Relaxed structures: P-3m1 Sb2Te(0001) on Im-3m Mo(111)

1 cell of Sb2Te(0001) on 1 of Mo(111), with [1-210] along [10-1]; the film is strained by +3.2% and +3.2% in the plane and −4.8% along its normal. The learned potential PET-MAD placed the film on the substrate, for up to three pairs of terminations. DFT then relaxed up to 6 Å on each side of the interface, with the rest of the substrate held and the rest of the film rigid, and the same atoms of each slab alone.

The interface (13 Mo, 6 Sb and 3 Te atoms), relaxed in r2SCAN+rVV10:
22
Lattice="4.4531 0 0 -2.2266 3.8565 0 0 0 40.32" pbc="T T F"
Mo -2.221 3.851 7.077
Mo 2.231 1.283 7.797
Mo 0.003 2.567 8.521
Mo -2.224 3.853 9.516
Mo 2.229 1.284 10.412
Mo 0.001 2.57 11.303
Mo 0 0 12.258
Mo 2.232 1.283 13.166
Mo 0.009 2.565 14.073
Mo -2.217 3.851 14.964
Mo 2.239 1.278 15.807
Mo 0.013 2.564 16.787
Mo -2.224 3.854 17.613
Sb 2.248 1.275 18.689
Sb -2.099 3.795 20.499
Sb 0.065 2.543 22.328
Sb 2.353 1.227 23.879
Te -2.102 3.797 26.256
Sb 0.124 2.512 27.874
Te 2.35 1.231 29.729
Sb -2.104 3.804 31.632
Te 0.123 2.518 33.241

The strained slab of P-3m1 Sb2Te(0001) alone (6 Sb and 3 Te atoms), relaxed in r2SCAN+rVV10:
9
Lattice="4.4531 0 0 -2.2266 3.8565 0 0 0 28" pbc="T T F"
Sb 2.219 1.307 6.677
Sb -0.002 0.02 8.158
Sb 0.023 2.573 10.429
Sb 2.256 1.283 11.898
Te -2.199 3.853 14.275
Sb 0.027 2.569 15.894
Te 2.253 1.287 17.749
Sb 0.026 0.004 19.651
Te 0.027 2.575 21.261

The interface (13 Mo, 6 Sb and 3 Te atoms), relaxed in r2SCAN+rVV10:
22
Lattice="4.4531 0 0 -2.2266 3.8565 0 0 0 40.32" pbc="T T F"
Mo -2.221 3.851 7.013
Mo 2.231 1.283 7.732
Mo 0.003 2.567 8.457
Mo -2.224 3.853 9.451
Mo 2.229 1.284 10.348
Mo 0.001 2.57 11.239
Mo 0 0 12.194
Mo 2.23 1.283 13.091
Mo 0.009 2.566 13.996
Mo -2.217 3.851 14.895
Mo 2.239 1.278 15.743
Mo 0.011 2.565 16.697
Mo -2.207 3.844 17.537
Te 2.262 1.266 18.642
Sb -2.11 3.803 20.536
Te 0.159 2.499 22.329
Sb 2.383 1.212 24.245
Te -2.069 3.783 25.864
Sb 0.158 2.496 28.242
Sb 2.385 1.207 29.689
Sb -2.073 3.794 31.954
Sb 0.158 2.505 33.407

The strained slab of P-3m1 Sb2Te(0001) alone (6 Sb and 3 Te atoms), relaxed in r2SCAN+rVV10:
9
Lattice="4.4531 0 0 -2.2266 3.8565 0 0 0 28" pbc="T T F"
Te 2.225 1.304 6.692
Sb 0.029 0 8.299
Te -0.003 2.589 10.207
Sb 2.241 1.291 12.101
Te 0.015 0.006 13.72
Sb 0.016 2.575 16.098
Sb 2.243 1.286 17.545
Sb 0.011 0.016 19.81
Sb 0.016 2.584 21.264
